Relaxed structures from a DFT study of the Si vacancy at the threading edge (a-type) dislocation in SiC (P63mc)

They can include metastable forms and reference structures, such as a clean host or a free molecule. Learned potentials proposed many of the starting structures, and made any amorphous part.

The defect in the perfect supercell (C240Si239, charge -2, net moment 2 μB), relaxed in r2SCAN:
479
Lattice="15.3883 -15.992 0 15.3883 15.992 0 0 0 10.0766" pbc="T T T"
C 13.853 -13.328 1.887
C 16.927 -13.315 1.888
C 12.312 -10.662 1.887
C 15.387 -10.656 1.882
C 18.469 -10.654 1.883
C 7.695 -7.997 1.887
C 10.772 -7.996 1.887
C 13.849 -7.993 1.887
C 16.927 -7.993 1.885
C 20.006 -7.991 1.887
C 6.156 -5.333 1.888
C 9.232 -5.331 1.887
C 12.31 -5.329 1.887
C 15.388 -5.329 1.886
C 18.465 -5.328 1.886
C 21.544 -5.328 1.887
C 24.62 -5.331 1.887
C 4.617 -2.669 1.885
C 7.693 -2.665 1.887
C 10.771 -2.665 1.887
C 13.848 -2.664 1.887
C 16.926 -2.664 1.887
C 20.004 -2.664 1.887
C 23.082 -2.664 1.887
C 26.159 -2.666 1.886
C 3.085 -0.005 1.893
C 6.157 0.001 1.884
C 9.233 0 1.887
C 12.31 0 1.887
C 15.388 0 1.887
C 18.465 0.001 1.887
C 21.543 0 1.887
C 24.62 0 1.887
C 27.695 -0.001 1.882
C 30.767 -0.007 1.889
C 4.616 2.668 1.887
C 7.693 2.666 1.887
C 10.771 2.665 1.887
C 13.849 2.665 1.887
C 16.927 2.665 1.887
C 20.005 2.665 1.887
C 23.084 2.665 1.887
C 26.162 2.665 1.887
C 6.155 5.333 1.888
C 9.232 5.33 1.888
C 12.31 5.329 1.888
C 15.388 5.329 1.888
C 18.466 5.33 1.888
C 21.544 5.33 1.887
C 24.623 5.33 1.887
C 7.694 7.997 1.887
C 10.77 7.994 1.888
C 13.848 7.994 1.888
C 16.927 7.994 1.888
C 20.005 7.994 1.888
C 12.308 10.658 1.888
C 15.387 10.658 1.888
C 18.465 10.659 1.888
C 13.845 13.32 1.884
C 16.925 13.324 1.887
Si 15.398 -14.221 2.531
Si 13.858 -11.557 2.52
Si 16.927 -11.549 2.524
Si 9.235 -8.887 2.518
Si 12.314 -8.889 2.518
Si 15.389 -8.89 2.519
Si 18.465 -8.887 2.519
Si 21.541 -8.885 2.519
Si 7.693 -6.219 2.518
Si 10.771 -6.221 2.518
Si 13.849 -6.221 2.518
Si 16.927 -6.222 2.517
Si 20.005 -6.219 2.518
Si 23.082 -6.219 2.518
Si 6.15 -3.552 2.519
Si 9.229 -3.553 2.518
Si 12.308 -3.554 2.518
Si 15.387 -3.555 2.517
Si 18.466 -3.554 2.517
Si 21.546 -3.553 2.518
Si 24.625 -3.552 2.518
Si 1.532 -0.882 2.523
Si 4.613 -0.888 2.52
Si 7.688 -0.886 2.519
Si 10.768 -0.888 2.518
Si 13.848 -0.888 2.518
Si 16.927 -0.889 2.518
Si 20.006 -0.888 2.518
Si 23.086 -0.887 2.518
Si 26.167 -0.887 2.519
Si 29.238 -0.889 2.524
Si 3.067 1.779 2.523
Si 6.146 1.778 2.52
Si 9.227 1.778 2.519
Si 12.308 1.777 2.518
Si 15.387 1.777 2.518
Si 18.467 1.777 2.518
Si 21.547 1.777 2.518
Si 24.629 1.776 2.519
Si 27.71 1.774 2.521
Si 4.609 4.441 2.52
Si 7.689 4.442 2.519
Si 10.768 4.442 2.518
Si 13.848 4.443 2.518
Si 16.927 4.443 2.518
Si 20.007 4.443 2.518
Si 23.087 4.441 2.518
Si 26.167 4.439 2.519
Si 9.23 7.107 2.518
Si 12.309 7.108 2.518
Si 15.388 7.109 2.518
Si 18.466 7.109 2.518
Si 21.544 7.108 2.518
Si 10.772 9.773 2.519
Si 13.849 9.775 2.519
Si 16.925 9.776 2.519
Si 20.002 9.775 2.519
Si 12.313 12.44 2.52
Si 15.387 12.444 2.521
Si 18.461 12.444 2.52
C 15.396 -14.219 4.421
C 13.853 -11.551 4.414
C 16.929 -11.54 4.4
C 9.234 -8.886 4.413
C 12.312 -8.884 4.413
C 15.388 -8.88 4.412
C 18.468 -8.877 4.412
C 21.543 -8.882 4.413
C 7.695 -6.221 4.413
C 10.772 -6.219 4.413
C 13.848 -6.216 4.412
C 16.927 -6.215 4.412
C 20.005 -6.214 4.412
C 23.081 -6.218 4.413
C 6.155 -3.556 4.413
C 9.232 -3.554 4.413
C 12.31 -3.552 4.412
C 15.387 -3.551 4.412
C 18.465 -3.551 4.412
C 21.543 -3.551 4.412
C 24.619 -3.555 4.412
C 1.536 -0.892 4.411
C 4.622 -0.893 4.405
C 7.695 -0.888 4.413
C 10.772 -0.888 4.413
C 13.849 -0.887 4.413
C 16.927 -0.887 4.412
C 20.004 -0.887 4.412
C 23.081 -0.887 4.412
C 26.157 -0.89 4.413
C 29.231 -0.896 4.401
C 3.077 1.78 4.412
C 6.155 1.777 4.413
C 9.233 1.777 4.413
C 12.31 1.777 4.413
C 15.388 1.777 4.413
C 18.466 1.778 4.413
C 21.544 1.777 4.413
C 24.623 1.777 4.413
C 27.702 1.775 4.414
C 4.616 4.445 4.414
C 7.693 4.443 4.413
C 10.771 4.442 4.413
C 13.849 4.442 4.413
C 16.927 4.442 4.413
C 20.005 4.442 4.413
C 23.084 4.442 4.413
C 26.162 4.441 4.413
C 9.231 7.106 4.413
C 12.309 7.106 4.413
C 15.388 7.106 4.413
C 18.466 7.106 4.413
C 21.544 7.106 4.413
C 10.768 9.769 4.413
C 13.847 9.77 4.414
C 16.926 9.77 4.414
C 20.005 9.771 4.413
C 12.306 12.432 4.413
C 15.386 12.436 4.414
C 18.465 12.436 4.413
Si 13.869 -13.338 5.048
Si 12.321 -10.668 5.039
Si 15.398 -10.668 5.045
Si 18.458 -10.664 5.046
Si 7.697 -7.997 5.037
Si 10.776 -7.999 5.037
Si 13.853 -7.998 5.038
Si 16.927 -7.998 5.037
Si 20.002 -7.995 5.038
Si 23.079 -7.996 5.037
Si 6.154 -5.33 5.037
Si 9.232 -5.331 5.037
Si 12.311 -5.331 5.036
Si 15.388 -5.331 5.036
Si 18.465 -5.331 5.036
Si 21.543 -5.329 5.036
Si 24.62 -5.33 5.037
Si 4.611 -2.66 5.042
Si 7.689 -2.664 5.037
Si 10.769 -2.665 5.036
Si 13.848 -2.665 5.036
Si 16.927 -2.665 5.036
Si 20.005 -2.665 5.036
Si 23.084 -2.664 5.036
Si 26.163 -2.664 5.037
Si 3.059 0.01 5.043
Si 6.146 0.001 5.042
Si 9.228 0 5.037
Si 12.308 0 5.036
Si 15.387 0 5.036
Si 18.466 0 5.036
Si 21.546 0 5.036
Si 24.626 -0.001 5.038
Si 27.711 -0.005 5.046
Si 4.603 2.662 5.044
Si 7.686 2.664 5.038
Si 10.768 2.665 5.037
Si 13.848 2.666 5.037
Si 16.927 2.666 5.037
Si 20.007 2.665 5.037
Si 23.089 2.664 5.037
Si 26.172 2.66 5.039
Si 6.147 5.329 5.038
Si 9.228 5.329 5.037
Si 12.308 5.331 5.037
Si 15.388 5.332 5.037
Si 18.467 5.331 5.037
Si 21.547 5.33 5.037
Si 24.628 5.327 5.037
Si 10.768 7.995 5.037
Si 13.848 7.998 5.037
Si 16.927 7.999 5.037
Si 20.006 7.997 5.037
Si 12.308 10.662 5.038
Si 15.387 10.667 5.039
Si 18.464 10.666 5.038
Si 13.848 13.334 5.047
Si 16.924 13.337 5.044
Si 16.929 -13.333 5.104
Si 0.008 0.001 5.102
C 13.859 -13.331 6.928
C 16.949 -13.201 6.903
C 12.311 -10.662 6.926
C 15.376 -10.645 6.93
C 18.49 -10.632 6.93
C 7.695 -7.999 6.926
C 10.771 -7.996 6.926
C 13.844 -7.986 6.926
C 16.928 -7.989 6.925
C 20.013 -7.98 6.926
C 6.157 -5.338 6.926
C 9.232 -5.331 6.926
C 12.308 -5.326 6.925
C 15.387 -5.327 6.925
C 18.466 -5.326 6.925
C 21.546 -5.324 6.925
C 24.62 -5.331 6.925
C 4.617 -2.681 6.929
C 7.692 -2.665 6.926
C 10.77 -2.664 6.925
C 13.848 -2.664 6.925
C 16.926 -2.663 6.925
C 20.004 -2.663 6.925
C 23.081 -2.663 6.925
C 26.157 -2.668 6.925
C 3.228 -0.09 6.868
C 30.681 -0.083 6.902
C 6.166 0.006 6.929
C 9.237 0.001 6.926
C 12.312 0.001 6.925
C 15.388 0.001 6.925
C 18.465 0.001 6.925
C 21.54 0.001 6.925
C 24.613 0.001 6.926
C 27.682 0.003 6.93
C 4.622 2.677 6.926
C 7.696 2.668 6.926
C 10.773 2.665 6.926
C 13.85 2.665 6.926
C 16.927 2.665 6.926
C 20.005 2.665 6.926
C 23.083 2.666 6.926
C 26.162 2.666 6.926
C 6.16 5.337 6.926
C 9.234 5.33 6.926
C 12.311 5.328 6.926
C 15.388 5.328 6.926
C 18.466 5.329 6.926
C 21.544 5.329 6.926
C 24.622 5.33 6.926
C 7.695 7.999 6.926
C 10.769 7.99 6.926
C 13.848 7.991 6.926
C 16.927 7.991 6.926
C 20.005 7.993 6.926
C 12.302 10.645 6.926
C 15.385 10.651 6.926
C 18.464 10.654 6.927
C 13.837 13.291 6.93
C 16.92 13.313 6.926
Si 15.438 -12.471 7.543
Si 18.433 -12.449 7.544
Si 16.929 -9.782 7.549
Si 27.709 -1.774 7.55
Si 29.293 0.864 7.544
Si 15.383 14.247 7.545
Si 12.333 -12.45 7.554
Si 10.779 -9.778 7.556
Si 13.855 -9.773 7.553
Si 20.006 -9.762 7.554
Si 9.234 -7.109 7.556
Si 12.311 -7.106 7.556
Si 15.389 -7.11 7.554
Si 18.466 -7.108 7.554
Si 21.545 -7.101 7.556
Si 4.615 -4.445 7.556
Si 7.691 -4.441 7.556
Si 10.769 -4.441 7.556
Si 13.848 -4.443 7.556
Si 16.927 -4.443 7.555
Si 20.005 -4.441 7.555
Si 23.084 -4.439 7.556
Si 26.162 -4.442 7.555
Si 3.053 -1.772 7.56
Si 6.143 -1.771 7.554
Si 9.228 -1.775 7.556
Si 12.308 -1.777 7.556
Si 15.387 -1.777 7.556
Si 18.466 -1.777 7.556
Si 21.545 -1.776 7.556
Si 24.625 -1.775 7.555
Si 4.596 0.906 7.56
Si 7.692 0.891 7.556
Si 10.77 0.888 7.556
Si 13.848 0.888 7.556
Si 16.927 0.888 7.556
Si 20.005 0.888 7.556
Si 23.084 0.888 7.556
Si 26.166 0.885 7.553
Si 6.145 3.555 7.555
Si 9.228 3.553 7.556
Si 12.309 3.553 7.556
Si 15.388 3.553 7.556
Si 18.467 3.554 7.556
Si 21.548 3.553 7.556
Si 24.631 3.551 7.556
Si 7.691 6.219 7.556
Si 10.769 6.217 7.556
Si 13.848 6.218 7.556
Si 16.927 6.219 7.556
Si 20.007 6.219 7.556
Si 23.087 6.217 7.556
Si 9.232 8.885 7.556
Si 12.306 8.88 7.557
Si 15.387 8.884 7.556
Si 18.465 8.885 7.556
Si 21.545 8.883 7.556
Si 13.842 11.543 7.555
Si 16.922 11.555 7.555
C 15.387 -12.431 9.449
C 18.473 -12.425 9.449
C 13.847 -9.768 9.45
C 16.928 -9.769 9.449
C 27.698 -1.779 9.449
C 26.156 0.889 9.45
C 29.232 0.887 9.449
C 12.313 -12.439 9.451
C 10.772 -9.773 9.451
C 20.01 -9.764 9.451
C 9.232 -7.108 9.451
C 12.309 -7.105 9.451
C 15.388 -7.105 9.45
C 18.467 -7.104 9.45
C 21.546 -7.103 9.451
C 4.616 -4.448 9.451
C 7.693 -4.442 9.451
C 10.77 -4.441 9.451
C 13.848 -4.441 9.451
C 16.927 -4.44 9.45
C 20.005 -4.44 9.451
C 23.083 -4.44 9.451
C 26.16 -4.444 9.451
C 3.076 -1.785 9.453
C 6.153 -1.776 9.451
C 9.231 -1.776 9.451
C 12.309 -1.776 9.451
C 15.387 -1.776 9.451
C 18.465 -1.776 9.451
C 21.543 -1.776 9.451
C 24.621 -1.776 9.451
C 4.621 0.894 9.452
C 7.697 0.89 9.451
C 10.772 0.888 9.451
C 13.849 0.888 9.451
C 16.927 0.888 9.451
C 20.004 0.888 9.451
C 23.081 0.889 9.451
C 6.157 3.557 9.451
C 9.233 3.554 9.452
C 12.311 3.553 9.451
C 15.388 3.552 9.451
C 18.466 3.553 9.451
C 21.544 3.553 9.451
C 24.622 3.553 9.451
C 7.696 6.221 9.451
C 10.772 6.217 9.452
C 13.849 6.216 9.452
C 16.927 6.216 9.452
C 20.005 6.217 9.451
C 23.083 6.218 9.451
C 9.234 8.885 9.451
C 12.309 8.879 9.452
C 15.388 8.88 9.452
C 18.466 8.881 9.452
C 21.544 8.882 9.451
C 13.846 11.54 9.451
C 16.925 11.545 9.452
C 15.381 14.202 9.45
C 1.54 0.887 9.631
Si 16.929 -13.323 10.05
Si 13.864 -13.334 10.07
Si 12.317 -10.667 10.073
Si 15.389 -10.669 10.069
Si 18.467 -10.664 10.07
Si 7.694 -7.997 10.075
Si 10.773 -7.998 10.074
Si 13.85 -8 10.074
Si 16.927 -8.002 10.072
Si 20.006 -7.996 10.074
Si 6.152 -5.33 10.075
Si 9.23 -5.33 10.074
Si 12.309 -5.331 10.074
Si 15.388 -5.333 10.074
Si 18.466 -5.332 10.074
Si 21.546 -5.329 10.075
Si 24.624 -5.329 10.074
Si 4.608 -2.664 10.072
Si 7.686 -2.662 10.074
Si 10.767 -2.664 10.074
Si 13.847 -2.666 10.074
Si 16.927 -2.666 10.074
Si 20.006 -2.665 10.074
Si 23.087 -2.663 10.074
Si 26.167 -2.662 10.073
Si 3.076 0 10.063
Si 6.148 0.005 10.072
Si 9.228 0.002 10.075
Si 12.308 0 10.075
Si 15.387 0 10.074
Si 18.466 0 10.074
Si 21.546 0.001 10.075
Si 24.627 0.002 10.074
Si 27.708 0.003 10.069
Si 4.605 2.67 10.073
Si 7.688 2.667 10.075
Si 10.768 2.666 10.075
Si 13.848 2.665 10.075
Si 16.927 2.665 10.075
Si 20.007 2.665 10.075
Si 23.087 2.665 10.074
Si 26.169 2.663 10.074
Si 6.152 5.331 10.074
Si 9.23 5.33 10.075
Si 12.309 5.33 10.075
Si 15.388 5.331 10.075
Si 18.466 5.331 10.075
Si 21.546 5.33 10.075
Si 24.626 5.328 10.075
Si 7.694 7.997 10.075
Si 10.771 7.995 10.075
Si 13.849 7.996 10.075
Si 16.926 7.997 10.075
Si 20.004 7.996 10.075
Si 12.312 10.661 10.075
Si 15.387 10.663 10.075
Si 18.462 10.664 10.075
Si 13.854 13.326 10.071
Si 16.918 13.333 10.073
Si 15.387 15.988 10.051

The defect in the perfect supercell (C240Si239, charge -2, net moment 2 μB), relaxed in r2SCAN:
479
Lattice="15.3883 -15.992 0 15.3883 15.992 0 0 0 10.0766" pbc="T T T"
Si 13.863 -13.337 0.013
Si 16.913 -13.336 0.013
Si 12.31 -10.661 0.002
Si 15.388 -10.666 0.001
Si 18.466 -10.661 0.002
Si 10.77 -7.996 -0.001
Si 13.849 -7.998 0
Si 16.927 -7.998 0
Si 20.006 -7.996 -0.001
Si 12.31 -5.331 -0.001
Si 15.388 -5.332 -0.001
Si 18.467 -5.331 -0.001
Si 3.06 -0.015 0.005
Si 6.154 -0.003 -0.001
Si 24.623 -0.003 -0.001
Si 27.716 -0.016 0.006
Si 4.607 2.658 -0.001
Si 26.169 2.658 -0.001
Si 6.153 5.327 -0.001
Si 24.624 5.327 -0.001
C 13.85 -13.319 1.895
C 16.926 -13.319 1.895
C 12.31 -10.656 1.89
C 15.388 -10.657 1.889
C 18.466 -10.656 1.89
C 7.695 -7.997 1.888
C 10.772 -7.994 1.889
C 13.849 -7.993 1.889
C 16.927 -7.993 1.889
C 20.005 -7.994 1.889
C 6.157 -5.332 1.887
C 9.234 -5.33 1.888
C 12.311 -5.329 1.888
C 15.388 -5.329 1.888
C 18.466 -5.329 1.888
C 21.543 -5.33 1.888
C 24.62 -5.332 1.887
C 4.618 -2.667 1.883
C 7.695 -2.666 1.887
C 10.772 -2.665 1.888
C 13.85 -2.664 1.888
C 16.927 -2.664 1.888
C 20.004 -2.665 1.888
C 23.081 -2.666 1.887
C 26.159 -2.667 1.884
C 3.079 -0.001 1.889
C 6.157 -0.002 1.888
C 9.234 -0.001 1.888
C 12.311 0 1.888
C 15.388 0 1.888
C 18.465 0 1.888
C 21.542 -0.001 1.888
C 24.619 -0.002 1.888
C 27.698 -0.002 1.889
C 4.615 2.665 1.889
C 7.693 2.664 1.888
C 10.771 2.665 1.888
C 13.849 2.665 1.887
C 16.927 2.665 1.888
C 20.005 2.665 1.888
C 23.083 2.664 1.888
C 26.161 2.665 1.889
C 6.154 5.33 1.888
C 9.231 5.329 1.888
C 12.31 5.33 1.887
C 15.388 5.331 1.887
C 18.467 5.33 1.887
C 21.545 5.329 1.888
C 24.622 5.33 1.889
C 7.693 7.995 1.888
C 10.77 7.994 1.888
C 13.849 7.996 1.887
C 16.928 7.996 1.887
C 20.007 7.994 1.887
C 12.307 10.658 1.887
C 15.388 10.663 1.885
C 18.47 10.659 1.887
C 13.851 13.331 1.88
C 16.926 13.331 1.88
C 15.388 -15.97 2.013
Si 15.388 -14.255 2.511
Si 13.851 -11.558 2.52
Si 16.925 -11.557 2.52
Si 9.234 -8.886 2.519
Si 12.311 -8.887 2.52
Si 15.388 -8.888 2.52
Si 18.465 -8.887 2.52
Si 21.542 -8.886 2.519
Si 7.692 -6.219 2.518
Si 10.77 -6.22 2.519
Si 13.849 -6.22 2.519
Si 16.927 -6.22 2.519
Si 20.006 -6.22 2.519
Si 23.085 -6.219 2.518
Si 6.148 -3.552 2.516
Si 9.229 -3.553 2.518
Si 12.309 -3.554 2.519
Si 15.388 -3.554 2.519
Si 18.467 -3.554 2.519
Si 21.547 -3.553 2.518
Si 24.628 -3.552 2.517
Si 1.493 -0.862 2.492
Si 4.604 -0.887 2.515
Si 7.689 -0.888 2.518
Si 10.77 -0.888 2.518
Si 13.849 -0.888 2.518
Si 16.928 -0.888 2.518
Si 20.007 -0.888 2.518
Si 23.088 -0.889 2.519
Si 26.173 -0.888 2.516
Si 29.284 -0.862 2.493
Si 3.065 1.77 2.516
Si 6.147 1.774 2.518
Si 9.229 1.776 2.518
Si 12.309 1.778 2.518
Si 15.388 1.778 2.518
Si 18.467 1.778 2.518
Si 21.547 1.776 2.518
Si 24.629 1.774 2.518
Si 27.712 1.769 2.516
Si 4.611 4.437 2.519
Si 7.691 4.44 2.518
Si 10.77 4.443 2.518
Si 13.849 4.445 2.518
Si 16.927 4.445 2.518
Si 20.006 4.443 2.518
Si 23.086 4.44 2.519
Si 26.165 4.437 2.519
Si 9.233 7.107 2.518
Si 12.311 7.111 2.518
Si 15.388 7.113 2.517
Si 18.465 7.111 2.518
Si 21.544 7.107 2.518
Si 10.776 9.776 2.518
Si 13.852 9.782 2.515
Si 16.924 9.782 2.515
Si 20.001 9.776 2.518
Si 12.325 12.449 2.509
Si 18.451 12.449 2.509
Si 15.388 12.457 2.509
C 15.388 -14.187 4.427
C 13.848 -11.54 4.414
C 16.928 -11.54 4.413
C 9.234 -8.885 4.414
C 12.31 -8.881 4.415
C 15.388 -8.88 4.415
C 18.466 -8.881 4.415
C 21.542 -8.885 4.414
C 7.696 -6.221 4.413
C 10.772 -6.218 4.414
C 13.849 -6.217 4.414
C 16.927 -6.217 4.414
C 20.004 -6.218 4.414
C 23.081 -6.221 4.413
C 6.158 -3.556 4.411
C 9.234 -3.554 4.413
C 12.311 -3.553 4.413
C 15.388 -3.552 4.414
C 18.465 -3.553 4.414
C 21.542 -3.554 4.413
C 24.618 -3.556 4.412
C 1.555 -0.897 4.415
C 4.622 -0.891 4.409
C 7.696 -0.889 4.413
C 10.773 -0.888 4.413
C 13.85 -0.888 4.413
C 16.927 -0.888 4.413
C 20.004 -0.888 4.413
C 23.08 -0.889 4.414
C 26.154 -0.892 4.409
C 29.221 -0.898 4.415
C 3.074 1.776 4.413
C 6.154 1.776 4.414
C 9.232 1.777 4.413
C 12.31 1.777 4.413
C 15.388 1.777 4.413
C 18.466 1.777 4.413
C 21.544 1.776 4.414
C 24.623 1.776 4.414
C 27.702 1.776 4.413
C 4.615 4.442 4.415
C 7.693 4.441 4.414
C 10.771 4.442 4.413
C 13.849 4.442 4.413
C 16.927 4.442 4.413
C 20.005 4.442 4.413
C 23.084 4.441 4.414
C 26.162 4.442 4.415
C 9.231 7.106 4.413
C 12.31 7.107 4.413
C 15.388 7.108 4.412
C 18.466 7.107 4.413
C 21.545 7.106 4.413
C 10.769 9.77 4.413
C 13.85 9.773 4.412
C 16.927 9.773 4.412
C 20.007 9.77 4.413
C 12.306 12.433 4.404
C 15.388 12.441 4.408
C 18.471 12.434 4.404
Si 13.86 -13.326 5.041
Si 16.917 -13.325 5.04
Si 12.315 -10.664 5.039
Si 15.388 -10.664 5.039
Si 18.462 -10.664 5.039
Si 7.696 -7.997 5.037
Si 10.773 -7.997 5.038
Si 13.85 -7.997 5.038
Si 16.927 -7.997 5.038
Si 20.003 -7.997 5.038
Si 6.154 -5.33 5.036
Si 9.232 -5.331 5.037
Si 12.31 -5.331 5.037
Si 15.388 -5.331 5.037
Si 18.466 -5.331 5.037
Si 21.544 -5.331 5.037
Si 24.623 -5.33 5.036
Si 4.611 -2.666 5.034
Si 7.691 -2.666 5.036
Si 10.77 -2.665 5.037
Si 13.849 -2.665 5.037
Si 16.928 -2.665 5.037
Si 20.006 -2.666 5.037
Si 23.086 -2.666 5.036
Si 26.166 -2.666 5.034
Si 0 0.001 5.008
Si 3.069 -0.01 5.035
Si 6.148 -0.003 5.037
Si 9.229 -0.001 5.037
Si 12.309 0 5.037
Si 15.388 0.001 5.037
Si 18.467 0 5.037
Si 21.547 -0.001 5.037
Si 24.628 -0.004 5.037
Si 27.707 -0.011 5.035
Si 4.605 2.659 5.039
Si 7.687 2.663 5.037
Si 10.769 2.666 5.037
Si 13.848 2.667 5.037
Si 16.928 2.667 5.037
Si 20.008 2.666 5.037
Si 23.089 2.662 5.037
Si 26.172 2.658 5.039
Si 6.15 5.327 5.038
Si 9.229 5.33 5.037
Si 12.309 5.334 5.037
Si 15.388 5.335 5.036
Si 18.467 5.334 5.037
Si 21.547 5.33 5.037
Si 24.627 5.327 5.038
Si 7.692 7.995 5.037
Si 10.771 7.998 5.037
Si 13.85 8.003 5.037
Si 16.927 8.003 5.036
Si 20.006 7.998 5.037
Si 12.312 10.668 5.036
Si 15.388 10.676 5.038
Si 18.465 10.668 5.035
Si 13.845 13.335 5.035
Si 16.931 13.336 5.035
C 13.849 -13.321 6.921
C 16.928 -13.321 6.921
C 12.31 -10.66 6.928
C 15.388 -10.659 6.928
C 18.466 -10.66 6.928
C 7.695 -7.998 6.926
C 10.772 -7.995 6.927
C 13.849 -7.994 6.927
C 16.927 -7.994 6.927
C 20.005 -7.995 6.927
C 6.157 -5.333 6.925
C 9.234 -5.331 6.926
C 12.311 -5.33 6.926
C 15.388 -5.329 6.926
C 18.466 -5.33 6.926
C 21.543 -5.331 6.926
C 24.619 -5.333 6.925
C 4.62 -2.668 6.923
C 7.696 -2.666 6.925
C 10.773 -2.665 6.926
C 13.85 -2.664 6.926
C 16.927 -2.665 6.926
C 20.004 -2.665 6.926
C 23.081 -2.666 6.925
C 26.157 -2.668 6.923
C 3.083 -0.004 6.915
C 6.156 -0.001 6.925
C 9.234 0 6.926
C 12.311 0 6.926
C 15.388 0.001 6.926
C 18.465 0 6.926
C 21.543 0 6.926
C 24.621 -0.001 6.926
C 27.694 -0.004 6.916
C 4.614 2.664 6.929
C 7.693 2.664 6.926
C 10.771 2.665 6.926
C 13.849 2.665 6.926
C 16.927 2.665 6.926
C 20.005 2.665 6.926
C 23.084 2.664 6.926
C 26.162 2.664 6.929
C 6.154 5.329 6.927
C 9.232 5.329 6.926
C 12.31 5.33 6.926
C 15.388 5.331 6.925
C 18.466 5.33 6.926
C 21.545 5.329 6.926
C 24.622 5.329 6.927
C 7.693 7.994 6.926
C 10.77 7.993 6.925
C 13.849 7.996 6.925
C 16.927 7.996 6.925
C 20.006 7.993 6.925
C 12.31 10.659 6.924
C 15.388 10.664 6.926
C 18.467 10.659 6.924
C 13.84 13.323 6.909
C 16.937 13.323 6.909
C 15.388 15.985 6.912
Si 12.32 -12.446 7.565
Si 15.388 -12.449 7.559
Si 18.456 -12.446 7.565
Si 10.775 -9.776 7.559
Si 13.851 -9.777 7.559
Si 16.926 -9.777 7.559
Si 20.001 -9.776 7.558
Si 9.233 -7.108 7.557
Si 12.311 -7.109 7.558
Si 15.388 -7.11 7.558
Si 18.465 -7.109 7.558
Si 21.543 -7.108 7.557
Si 4.612 -4.441 7.556
Si 7.692 -4.442 7.556
Si 10.771 -4.443 7.557
Si 13.849 -4.443 7.557
Si 16.927 -4.443 7.557
Si 20.006 -4.443 7.557
Si 23.085 -4.442 7.556
Si 26.164 -4.441 7.556
Si 3.067 -1.776 7.554
Si 6.149 -1.778 7.556
Si 9.23 -1.777 7.556
Si 12.309 -1.777 7.557
Si 15.388 -1.777 7.557
Si 18.467 -1.777 7.557
Si 21.547 -1.778 7.557
Si 24.627 -1.778 7.556
Si 27.71 -1.776 7.554
Si 1.527 0.877 7.555
Si 4.604 0.882 7.562
Si 7.688 0.886 7.557
Si 10.769 0.888 7.557
Si 13.849 0.889 7.556
Si 16.928 0.889 7.557
Si 20.007 0.888 7.557
Si 23.088 0.885 7.557
Si 26.173 0.881 7.563
Si 29.25 0.877 7.555
Si 6.147 3.549 7.558
Si 24.629 3.549 7.559
Si 9.228 3.552 7.557
Si 12.309 3.555 7.556
Si 15.388 3.556 7.556
Si 18.468 3.555 7.556
Si 21.548 3.552 7.557
Si 7.691 6.217 7.557
Si 10.77 6.22 7.557
Si 13.849 6.224 7.556
Si 16.927 6.224 7.556
Si 20.007 6.22 7.557
Si 23.086 6.217 7.557
Si 9.233 8.885 7.556
Si 12.31 8.889 7.557
Si 15.388 8.895 7.558
Si 18.466 8.889 7.557
Si 21.544 8.885 7.556
Si 13.851 11.565 7.567
Si 16.925 11.565 7.567
Si 15.388 14.207 7.588
C 4.621 -4.448 9.45
C 3.082 -1.785 9.446
C 27.695 -1.785 9.446
C 1.695 0.98 9.382
C 29.081 0.98 9.382
C 15.389 14.059 9.372
C 12.308 -12.424 9.458
C 15.388 -12.43 9.454
C 18.469 -12.423 9.458
C 10.769 -9.767 9.453
C 13.849 -9.768 9.454
C 16.927 -9.768 9.454
C 20.007 -9.767 9.453
C 9.233 -7.106 9.452
C 12.31 -7.105 9.453
C 15.388 -7.105 9.453
C 18.466 -7.105 9.453
C 21.544 -7.106 9.452
C 7.696 -4.443 9.451
C 10.772 -4.442 9.452
C 13.85 -4.441 9.452
C 16.927 -4.441 9.452
C 20.004 -4.442 9.452
C 23.08 -4.443 9.451
C 26.155 -4.448 9.45
C 6.159 -1.78 9.45
C 9.235 -1.778 9.451
C 12.311 -1.777 9.452
C 15.388 -1.776 9.452
C 18.465 -1.777 9.452
C 21.542 -1.778 9.451
C 24.618 -1.78 9.451
C 4.629 0.883 9.455
C 7.699 0.887 9.451
C 10.774 0.888 9.451
C 13.85 0.888 9.451
C 16.927 0.888 9.451
C 20.003 0.888 9.452
C 23.077 0.887 9.452
C 26.147 0.882 9.456
C 6.155 3.553 9.453
C 9.232 3.551 9.452
C 12.31 3.552 9.451
C 15.388 3.553 9.451
C 18.466 3.552 9.451
C 21.544 3.551 9.452
C 24.622 3.553 9.453
C 7.693 6.218 9.452
C 10.769 6.214 9.451
C 13.849 6.217 9.451
C 16.928 6.217 9.451
C 20.008 6.214 9.451
C 23.083 6.218 9.452
C 9.231 8.881 9.451
C 12.304 8.873 9.451
C 15.388 8.881 9.451
C 18.473 8.873 9.451
C 21.546 8.882 9.451
C 13.83 11.53 9.456
C 16.947 11.53 9.456
Si 7.694 -7.997 10.075
Si 6.152 -5.33 10.074
Si 9.231 -5.33 10.075
Si 21.546 -5.33 10.075
Si 24.624 -5.33 10.074
Si 4.606 -2.665 10.071
Si 7.69 -2.665 10.074
Si 10.77 -2.665 10.075
Si 13.849 -2.665 10.075
Si 16.928 -2.665 10.075
Si 20.007 -2.665 10.075
Si 23.087 -2.665 10.074
Si 26.171 -2.665 10.071
Si 9.232 0 10.075
Si 12.31 0 10.075
Si 15.388 0.001 10.075
Si 18.466 0 10.075
Si 21.545 0 10.075
Si 7.689 2.663 10.075
Si 10.77 2.665 10.075
Si 13.849 2.666 10.075
Si 16.928 2.666 10.075
Si 20.007 2.665 10.075
Si 23.087 2.663 10.075
Si 9.231 5.328 10.075
Si 12.31 5.332 10.075
Si 15.388 5.333 10.074
Si 18.466 5.332 10.075
Si 21.546 5.328 10.075
Si 7.694 7.995 10.075
Si 10.771 7.993 10.074
Si 13.85 8 10.073
Si 16.927 8 10.073
Si 20.005 7.993 10.074
Si 12.312 10.657 10.074
Si 15.388 10.675 10.069
Si 18.465 10.657 10.074
Si 13.888 13.353 10.058
Si 16.889 13.353 10.058
